Relaxed structures: Pnna BiTaO4(110) on C2/c BiVO4(110)

1 cell of BiTaO4(110) on 2 of BiVO4(110), with [001] along [001]; the film is strained by +3.0% and −3.0% in the plane and +0.0% along its normal. The learned potential PET-MAD placed the film on the substrate, for up to three pairs of terminations. DFT then relaxed up to 6 Å on each side of the interface, with the rest of the substrate held and the rest of the film rigid, and the same atoms of each slab alone.

The interface (32 Bi, 128 O, 16 Ta and 16 V atoms), relaxed in r2SCAN+rVV10:
192
Lattice="5.1104 0 0 0.0016 12.6461 0 0 0 53.76" pbc="T T F"
O 2.999 3.998 7.056
O 0.445 10.321 7.056
Bi 1.324 2.122 7.29
Bi 3.88 8.445 7.29
O 4.467 6.286 7.469
O 1.913 12.609 7.469
O 4.568 1.022 7.933
O 2.014 7.345 7.933
V 3.949 4.812 8.132
V 1.394 11.135 8.132
O 0.271 3.776 8.427
O 2.827 10.099 8.427
O 2.407 2.218 9.141
O 4.963 8.541 9.141
V 3.817 1.169 9.432
V 1.262 7.492 9.432
O 3.133 5.037 9.671
O 0.578 11.36 9.671
O 0.594 6.094 10.199
O 3.15 12.417 10.199
O 5.006 1.76 10.466
Bi 1.328 3.891 10.527
O 2.451 8.083 10.466
Bi 3.884 10.214 10.527
Bi 1.304 0.146 11.777
Bi 3.86 6.469 11.777
O 2.586 2.226 11.892
O 0.032 8.549 11.892
O 4.549 4.168 12.12
O 1.995 10.491 12.12
O 1.994 5.145 12.552
O 4.55 11.468 12.552
V 3.836 2.811 12.909
V 1.282 9.134 12.909
O 0.003 1.681 13.2
O 2.559 8.004 13.2
O 2.558 0.281 13.796
O 0.004 6.604 13.796
V 1.281 5.473 14.087
V 3.837 11.796 14.087
O 3.123 3.14 14.444
O 0.569 9.463 14.444
O 0.568 4.116 14.876
O 3.124 10.439 14.876
O 2.558 6.018 15.12
O 0.004 12.341 15.12
Bi 1.28 1.78 15.251
Bi 3.836 8.103 15.251
Bi 3.835 4.433 16.425
Bi 1.281 10.756 16.425
O 2.557 0.195 16.557
O 0.003 6.518 16.557
O 4.548 2.097 16.8
O 1.993 8.42 16.8
O 1.992 3.074 17.232
O 4.548 9.397 17.232
V 3.834 0.74 17.589
V 1.28 7.063 17.589
O 2.557 5.932 17.88
O 0.003 12.255 17.88
O 0.002 4.533 18.476
O 2.558 10.856 18.476
V 1.279 3.402 18.767
V 3.835 9.725 18.767
O 3.121 1.069 19.124
O 0.567 7.392 19.124
O 0.574 2.055 19.54
O 3.163 8.35 19.541
O 2.57 3.942 19.791
O 0.006 10.294 19.781
Bi 3.822 6.024 19.92
Bi 1.261 12.342 19.909
Bi 3.785 2.325 21.118
Bi 1.239 8.721 21.125
O 2.589 10.692 21.092
O 0.042 4.449 21.314
O 4.516 0.05 21.384
O 2.022 6.346 21.497
O 1.938 1.07 21.996
O 4.589 7.419 22.095
V 3.82 11.307 22.142
V 1.341 4.983 22.297
O 2.602 3.831 22.534
O 0.019 10.232 22.541
O 2.384 8.783 23.157
O 5.083 2.431 23.295
V 3.735 7.703 23.542
O 2.949 11.72 23.504
V 1.237 1.274 23.569
O 0.698 5.205 23.894
O 3.225 6.251 24.169
O 0.471 12.629 24.347
Bi 4.05 4.069 24.494
Bi 1.404 10.303 24.548
O 2.427 1.807 24.744
O 4.73 8.508 24.749
O 3.282 10.812 25.799
O 2.232 8.316 25.882
Bi 3.574 0.637 26.184
O 4.739 2.487 26.295
Ta 3.791 9.147 26.488
O 4.707 4.965 26.611
Bi 1.261 6.345 26.917
O 0.429 10.191 27.202
O 4.743 7.607 27.336
Ta 4.139 3.586 27.857
O 2.94 2.03 27.958
O 2.229 12.172 28.154
O 3.009 9.359 28.251
O 2.745 4.729 28.493
Ta 1.473 10.483 28.722
O 0.742 6.157 29.118
O 0.284 3.405 29.184
Bi 1.693 1.159 29.494
Bi 4.242 7.6 29.532
O 0.747 8.949 29.817
O 0.263 11.581 29.878
Ta 1.6 4.8 30.278
O 2.747 10.573 30.498
O 3.377 0.685 30.743
O 2.479 3.123 30.685
O 2.816 5.925 31.138
Ta 4.093 11.57 31.304
O 0.253 4.74 31.624
O 4.943 7.425 31.718
Bi 4.002 2.458 32.041
Bi 1.455 8.781 32.042
O 4.95 10.149 32.374
O 0.244 0.187 32.467
Ta 4.143 5.987 32.798
O 2.854 11.658 32.964
O 2.398 1.831 33.338
O 3.32 4.266 33.286
O 2.857 7.087 33.657
Ta 1.574 0.111 33.829
O 0.355 5.918 34.164
O 0.777 8.605 34.257
Bi 1.714 3.638 34.582
Bi 4.264 9.96 34.582
O 0.765 11.333 34.914
O 0.36 1.373 35.005
Ta 1.575 7.169 35.338
O 2.86 0.196 35.502
O 2.399 5.448 35.823
O 3.315 3.013 35.881
O 2.865 8.267 36.196
Ta 4.143 1.293 36.368
O 0.253 7.102 36.703
O 4.943 9.787 36.797
Bi 4.002 4.819 37.12
Bi 1.455 11.143 37.121
O 0.244 2.549 37.545
O 4.95 12.511 37.453
Ta 4.143 8.349 37.877
O 2.852 1.373 38.043
O 2.399 4.193 38.417
O 3.32 6.628 38.365
O 2.857 9.449 38.735
Ta 1.574 2.473 38.907
O 0.355 8.28 39.243
O 0.777 10.967 39.336
Bi 1.715 6 39.66
Bi 4.264 12.322 39.661
O 0.764 1.048 39.993
O 0.361 3.735 40.083
Ta 1.576 9.531 40.417
O 2.885 2.527 40.595
O 2.366 7.813 40.941
O 3.282 5.356 40.973
O 2.779 10.695 41.325
Ta 4.105 3.657 41.475
O 0.227 9.471 41.74
O 4.932 12.129 41.823
Bi 1.463 0.791 42.206
Bi 4.046 7.13 42.19
O 0.384 5.037 42.435
O 5.049 2.23 42.547
Ta 4.192 10.644 42.9
O 3.114 3.762 43.234
O 3.283 9.018 43.402
O 2.788 6.46 43.68
Ta 1.493 4.972 43.934
O 3.152 11.907 43.953
O 0.422 10.514 44.225
O 0.78 0.507 44.383
Bi 1.541 8.452 44.617
Bi 4.5 2.163 44.672
O 0.979 3.428 44.958
O 0.685 6.185 45.039
Ta 1.861 11.708 45.345
O 2.241 9.909 45.966
O 2.357 0.046 46.695

The strained slab of Pnna BiTaO4(110) alone (16 Bi, 64 O and 16 Ta atoms), relaxed in r2SCAN+rVV10:
96
Lattice="5.1104 0 0 0.0016 12.6461 0 0 0 34.56" pbc="T T F"
O 3.555 10.276 6.646
O 2.293 7.534 6.868
Ta 3.445 8.73 7.609
O 4.682 4.314 7.809
Bi 3.993 12.241 7.913
Bi 1.146 5.941 8.167
O 4.851 7.609 8.32
O 2.425 2.355 8.822
O 0.028 10.698 8.828
O 4.817 1.414 9.039
Ta 3.991 3.355 9.206
O 2.565 9.175 9.186
O 2.403 12.052 9.3
O 2.829 4.836 9.836
Ta 1.422 10.529 10.13
O 0.678 6.157 10.345
Bi 1.404 1.377 10.406
O 0.24 3.447 10.586
Bi 4.239 7.543 10.827
O 0.708 8.962 11.087
O 0.402 11.693 11.283
Ta 1.59 4.807 11.552
O 2.856 10.528 11.62
O 2.521 3.193 11.907
O 3.399 0.714 12.027
O 2.787 6.031 12.388
Ta 4.057 11.691 12.575
O 0.227 4.768 12.89
O 4.917 7.453 12.984
Bi 3.975 2.486 13.307
Bi 1.429 8.809 13.308
O 4.924 10.177 13.64
O 0.218 0.215 13.733
Ta 4.117 6.015 14.064
O 2.828 11.686 14.23
O 2.372 1.859 14.604
O 3.294 4.294 14.552
O 2.831 7.115 14.923
Ta 1.548 0.139 15.095
O 0.329 5.946 15.43
O 0.751 8.633 15.523
Bi 1.688 3.666 15.848
Bi 4.238 9.988 15.848
O 0.739 11.361 16.18
O 0.334 1.401 16.271
Ta 1.549 7.197 16.604
O 2.834 0.224 16.768
O 3.289 3.041 17.147
O 2.373 5.476 17.089
O 2.839 8.295 17.462
Ta 4.117 1.321 17.634
O 0.227 7.13 17.969
O 4.917 9.815 18.063
Bi 3.976 4.847 18.386
Bi 1.429 11.171 18.387
O 4.924 12.539 18.719
O 0.218 2.577 18.812
Ta 4.117 8.377 19.143
O 2.826 1.401 19.309
O 3.294 6.656 19.631
O 2.373 4.221 19.683
O 2.831 9.477 20.001
Ta 1.548 2.501 20.174
O 0.329 8.308 20.509
O 0.751 10.995 20.602
Bi 1.689 6.028 20.927
Bi 4.238 12.35 20.927
O 0.738 1.076 21.259
O 0.335 3.763 21.35
Ta 1.55 9.559 21.683
O 2.859 2.555 21.861
O 3.256 5.383 22.239
O 2.34 7.841 22.207
O 2.753 10.723 22.591
Ta 4.079 3.685 22.741
O 0.201 9.499 23.006
O 4.906 12.157 23.089
Bi 1.437 0.819 23.472
Bi 4.02 7.158 23.456
O 0.358 5.065 23.701
O 5.023 2.258 23.813
Ta 4.166 10.672 24.166
O 3.088 3.79 24.5
O 3.257 9.046 24.668
O 2.762 6.488 24.946
Ta 1.467 5 25.2
O 3.126 11.935 25.219
O 0.396 10.542 25.491
O 0.754 0.535 25.649
Bi 4.474 2.191 25.938
Bi 1.515 8.48 25.883
O 0.953 3.456 26.224
O 0.659 6.213 26.305
Ta 1.835 11.736 26.611
O 2.215 9.937 27.232
O 2.331 0.074 27.961

The interface (32 Bi, 128 O, 16 Ta and 16 V atoms), relaxed in r2SCAN+rVV10:
192
Lattice="5.1104 0 0 0.0016 12.6461 0 0 0 53.76" pbc="T T F"
O 2.999 3.998 6.826
O 0.445 10.321 6.826
Bi 1.324 2.122 7.059
Bi 3.88 8.445 7.059
O 4.467 6.286 7.239
O 1.913 12.609 7.239
O 4.568 1.022 7.702
O 2.014 7.345 7.702
V 3.949 4.812 7.902
V 1.394 11.135 7.902
O 0.271 3.776 8.197
O 2.827 10.099 8.197
O 2.407 2.218 8.911
O 4.963 8.541 8.911
V 3.817 1.169 9.202
V 1.262 7.492 9.202
O 3.133 5.037 9.44
O 0.578 11.36 9.44
O 0.594 6.094 9.969
O 3.15 12.417 9.969
O 5.006 1.76 10.236
O 2.451 8.083 10.236
Bi 1.328 3.891 10.297
Bi 3.884 10.214 10.297
Bi 1.304 0.146 11.547
Bi 3.86 6.469 11.547
O 2.586 2.226 11.662
O 0.032 8.549 11.662
O 4.549 4.168 11.89
O 1.995 10.491 11.89
O 1.994 5.145 12.322
O 4.55 11.468 12.322
V 3.836 2.811 12.679
V 1.282 9.134 12.679
O 0.003 1.681 12.97
O 2.559 8.004 12.97
O 2.558 0.281 13.566
O 0.004 6.604 13.566
V 1.281 5.473 13.857
V 3.837 11.796 13.857
O 3.123 3.14 14.214
O 0.569 9.463 14.214
O 0.568 4.116 14.646
O 3.124 10.439 14.646
O 2.558 6.018 14.889
O 0.004 12.341 14.889
Bi 1.28 1.78 15.021
Bi 3.836 8.103 15.021
Bi 3.835 4.433 16.195
Bi 1.281 10.756 16.195
O 2.557 0.195 16.326
O 0.003 6.518 16.326
O 4.548 2.097 16.57
O 1.993 8.42 16.57
O 1.992 3.074 17.002
O 4.548 9.397 17.002
V 3.834 0.74 17.359
V 1.28 7.063 17.359
O 2.557 5.932 17.65
O 0.003 12.255 17.65
O 0.002 4.533 18.246
O 2.558 10.856 18.246
V 1.279 3.402 18.537
V 3.835 9.725 18.537
O 3.121 1.069 18.894
O 0.567 7.392 18.894
O 0.566 2.048 19.274
O 3.149 8.36 19.337
O 2.557 3.922 19.596
O 5.099 10.295 19.554
Bi 3.83 6.019 19.691
Bi 1.239 12.349 19.657
Bi 3.78 2.303 20.9
Bi 1.267 8.682 20.895
O 4.512 0.045 21.034
O 2.455 10.733 20.972
O 0.079 4.411 21.066
O 1.996 6.314 21.268
O 4.583 7.221 21.747
O 1.949 1.266 21.798
V 3.819 11.33 21.882
V 1.266 5.01 22.112
O 5.038 10.128 22.265
O 2.57 3.869 22.476
O 2.545 8.653 22.896
O 4.932 2.476 23.153
V 3.769 7.515 23.232
O 3.171 11.893 23.265
V 1.204 1.443 23.36
O 0.458 5.235 23.636
O 0.545 0.003 23.809
O 2.978 6.164 23.933
Bi 1.278 10.522 24.106
Bi 3.804 4.175 24.309
O 4.942 8.005 24.417
O 2.154 1.947 24.782
O 4.535 10.466 25.155
O 2.108 8.977 25.847
O 2.293 11.697 25.94
Bi 0.717 7.375 26.262
Bi 3.123 0.841 26.444
O 4.191 5.391 26.64
Ta 3.468 10.15 26.588
O 4.469 8.65 27.375
O 4.66 11.475 27.636
O 2.691 3.363 28.042
O 1.774 0.592 28.119
O 2.298 10.321 28.25
Ta 3.572 5.043 28.316
O 2.088 6.202 28.622
Ta 0.951 11.507 28.9
O 4.69 6.762 29.228
Bi 1.313 2.403 29.434
O 4.986 4.326 29.415
Bi 3.646 8.614 29.623
O 0.235 9.969 29.938
O 4.953 0.077 30.086
Ta 0.97 5.914 30.354
O 2.28 11.679 30.528
O 2.106 4.338 30.652
O 2.838 1.804 30.861
O 2.167 7.109 31.233
Ta 3.588 0.053 31.411
O 4.794 5.836 31.746
O 4.374 8.521 31.84
Bi 3.432 3.554 32.162
Bi 0.885 9.877 32.164
O 4.38 11.245 32.495
O 4.785 1.283 32.588
Ta 3.574 7.083 32.92
O 2.283 0.107 33.086
O 2.75 5.362 33.407
O 1.829 2.927 33.459
O 2.288 8.182 33.778
Ta 1.005 1.207 33.95
O 4.896 7.014 34.286
O 0.208 9.701 34.379
Bi 1.145 4.734 34.703
Bi 3.694 11.056 34.704
O 0.196 12.428 35.036
O 4.902 2.469 35.126
Ta 1.006 8.265 35.459
O 2.291 1.292 35.624
O 1.83 6.544 35.944
O 2.746 4.109 36.002
O 2.296 9.363 36.318
Ta 3.574 2.389 36.49
O 4.794 8.198 36.824
O 4.374 10.883 36.918
Bi 3.433 5.915 37.241
Bi 0.886 12.239 37.243
O 4.379 0.961 37.574
O 4.785 3.644 37.667
Ta 3.574 9.444 37.999
O 2.283 2.469 38.164
O 1.829 5.289 38.538
O 2.751 7.724 38.486
O 2.288 10.544 38.857
Ta 1.005 3.569 39.029
O 4.896 9.376 39.365
O 0.208 12.063 39.458
Bi 3.693 0.772 39.782
Bi 1.145 7.096 39.782
O 0.194 2.144 40.114
O 4.902 4.831 40.205
Ta 1.006 10.627 40.538
O 2.403 3.553 40.682
O 1.751 8.876 41.066
O 2.559 6.356 41.216
O 2.326 11.692 41.417
Ta 3.605 4.718 41.595
O 4.823 10.63 41.927
O 4.298 0.726 42.03
Bi 0.966 2.039 42.363
Bi 3.251 8.155 42.511
O 4.635 6.274 42.608
O 5.019 3.846 42.689
Ta 3.571 11.863 43.019
O 2.473 4.393 43.263
Ta 0.993 5.533 43.668
O 2.646 10.174 43.738
O 1.864 7.252 43.836
O 2.305 0.269 43.915
O 0.189 1.826 44.444
O 4.975 11.767 44.416
Bi 0.965 10.01 44.975
O 0.454 5.147 45.314
Ta 1.219 0.532 45.647
Bi 4.266 2.889 45.969
O 2.532 1.73 46.139
O 1.704 11.429 46.276
O 0.011 1.203 46.925

The strained slab of Pnna BiTaO4(110) alone (16 Bi, 64 O and 16 Ta atoms), relaxed in r2SCAN+rVV10:
96
Lattice="5.1104 0 0 0.0016 12.6461 0 0 0 35.84" pbc="T T F"
O 4.5 9.444 6.935
O 2.895 11.903 7.651
O 1.981 8.976 7.801
Bi 0.279 7.766 7.897
Ta 3.341 10.128 8.252
O 4.136 5.614 8.609
Bi 3.653 0.647 8.972
O 4.386 8.834 9.439
O 4.756 11.542 9.502
O 2.739 3.447 10.046
O 2.303 10.414 10.017
O 1.934 0.519 10.17
Ta 3.589 5.183 10.244
O 2.084 6.284 10.633
Ta 1.043 11.463 10.911
O 4.662 6.843 11.232
O 5.046 4.412 11.302
Bi 1.347 2.554 11.37
Bi 3.612 8.664 11.544
O 0.282 9.947 11.875
O 4.871 0.069 11.972
Ta 0.963 5.964 12.315
O 2.264 11.653 12.503
O 2.04 4.33 12.674
O 2.817 1.809 12.834
O 2.165 7.122 13.225
Ta 3.601 0.086 13.377
O 4.787 5.847 13.71
O 4.367 8.532 13.804
Bi 3.425 3.564 14.127
Bi 0.878 9.888 14.128
O 4.373 11.256 14.46
O 4.778 1.294 14.553
Ta 3.567 7.093 14.885
O 2.276 0.118 15.05
O 1.822 2.938 15.424
O 2.743 5.373 15.372
O 2.281 8.193 15.743
Ta 0.998 1.218 15.915
O 4.889 7.025 16.25
O 0.201 9.712 16.343
Bi 1.138 4.745 16.668
Bi 3.687 11.067 16.668
O 0.189 12.439 17
O 4.894 2.48 17.091
Ta 0.999 8.276 17.424
O 2.284 1.303 17.588
O 1.823 6.555 17.909
O 2.739 4.12 17.967
O 2.289 9.373 18.282
Ta 3.566 2.4 18.454
O 4.787 8.209 18.789
O 4.367 10.894 18.883
Bi 3.425 5.926 19.206
Bi 0.879 12.25 19.207
O 4.372 0.972 19.539
O 4.778 3.655 19.632
Ta 3.567 9.455 19.963
O 2.276 2.48 20.129
O 1.822 5.3 20.503
O 2.743 7.735 20.451
O 2.281 10.555 20.821
Ta 0.998 3.58 20.994
O 4.889 9.387 21.329
O 0.201 12.074 21.422
Bi 3.686 0.783 21.747
Bi 1.138 7.107 21.747
O 0.187 2.155 22.079
O 4.895 4.842 22.17
Ta 0.999 10.638 22.503
O 2.396 3.563 22.647
O 1.744 8.887 23.03
O 2.552 6.367 23.181
O 2.319 11.703 23.381
Ta 3.598 4.729 23.56
O 4.816 10.641 23.892
O 4.291 0.736 23.994
Bi 0.959 2.05 24.328
Bi 3.244 8.166 24.475
O 4.628 6.285 24.572
O 5.012 3.857 24.654
Ta 3.564 11.873 24.983
O 2.466 4.404 25.227
Ta 0.986 5.544 25.632
O 2.639 10.184 25.703
O 1.857 7.263 25.8
O 2.298 0.28 25.88
O 0.181 1.837 26.409
O 4.968 11.778 26.38
Bi 0.958 10.021 26.939
O 0.447 5.157 27.278
Ta 1.212 0.542 27.611
Bi 4.259 2.9 27.934
O 2.525 1.741 28.104
O 1.697 11.44 28.241
O 0.004 1.213 28.89
